Relaxed surfaces of Ba8Mn3WOs4O24 (R-3m)

Miller indices refer to the conventional cell with roughly a = 5.8 Å, c = 57.4 Å. A slab's termination, or an adsorbate's site, needn't be the most stable one. Unless it was free, the lattice is the bulk crystal's, which may come from another functional.

A (0001) slab (16 Ba, 6 Mn, 48 O, 8 Os and 2 W atoms, net moment 1.9 μB), relaxed in r2SCAN+U with the first 60 atoms held:
80
Lattice="5.8283 0 0 -2.9142 5.0475 0 0 0 52.4437" pbc="T T F"
Os 2.914 1.682 12.714
Ba 0 0 13.752
O 2.914 0.081 13.772
O 1.527 2.483 13.772
O 4.301 2.483 13.772
Mn 0 3.365 15.021
Ba 2.914 1.682 16.193
O 0 1.576 16.256
O -1.549 4.259 16.256
O 1.549 4.259 16.256
W 0 0 17.368
O 1.365 0.788 18.479
O 4.463 0.788 18.479
Ba 0 3.365 18.543
O 2.914 3.471 18.479
Mn 2.914 1.682 19.714
Ba 0 0 20.983
O -1.387 2.564 20.963
O 1.387 2.564 20.963
O 0 4.966 20.963
Os 0 3.365 22.021
Ba 2.914 1.682 23.28
O 0 1.769 23.287
O -1.382 4.163 23.287
O 1.382 4.163 23.287
Os 0 3.365 24.555
Ba 0 0 25.571
O -1.387 2.564 25.608
O 1.387 2.564 25.608
O 0 4.967 25.608
Mn 2.914 1.682 26.835
O 1.387 0.801 28.062
O 4.441 0.801 28.062
Ba 0 3.365 28.1
O 2.914 3.446 28.062
Os 0 0 29.116
O 0 1.596 30.384
Ba 2.914 1.682 30.391
O -1.532 4.249 30.384
O 1.532 4.249 30.384
Os 0 0 31.649
O 1.387 0.801 32.708
O 4.442 0.801 32.708
Ba 0 3.365 32.687
O 2.914 3.446 32.708
Mn 2.914 1.682 33.957
Ba 0 0 35.128
O -1.365 2.577 35.192
O 1.365 2.577 35.192
O 0 4.941 35.192
W 0 3.365 36.303
O 0 1.789 37.414
O -1.365 4.153 37.414
O 1.365 4.153 37.414
Ba 2.914 1.682 37.478
Mn 0 0 38.649
O 1.527 0.882 39.898
O 4.301 0.882 39.898
O 2.914 3.284 39.898
Ba 0 3.365 39.919
Mn 0 3.365 8.165
O 2.914 0.037 9.109
O 1.489 2.505 9.109
O 4.339 2.505 9.109
Ba 0 0 9.385
Os 2.914 1.682 10.123
O 1.538 0.888 11.432
O 4.291 0.888 11.432
O 2.914 3.272 11.432
Ba 0 3.365 11.545
Os 2.914 1.682 40.955
Ba 0 0 42.23
O 2.914 0.058 42.196
O 1.507 2.495 42.196
O 4.321 2.495 42.196
Os 2.914 1.682 43.486
O 1.548 0.894 44.399
O 4.28 0.894 44.399
O 2.914 3.26 44.399
Ba 0 3.365 44.36
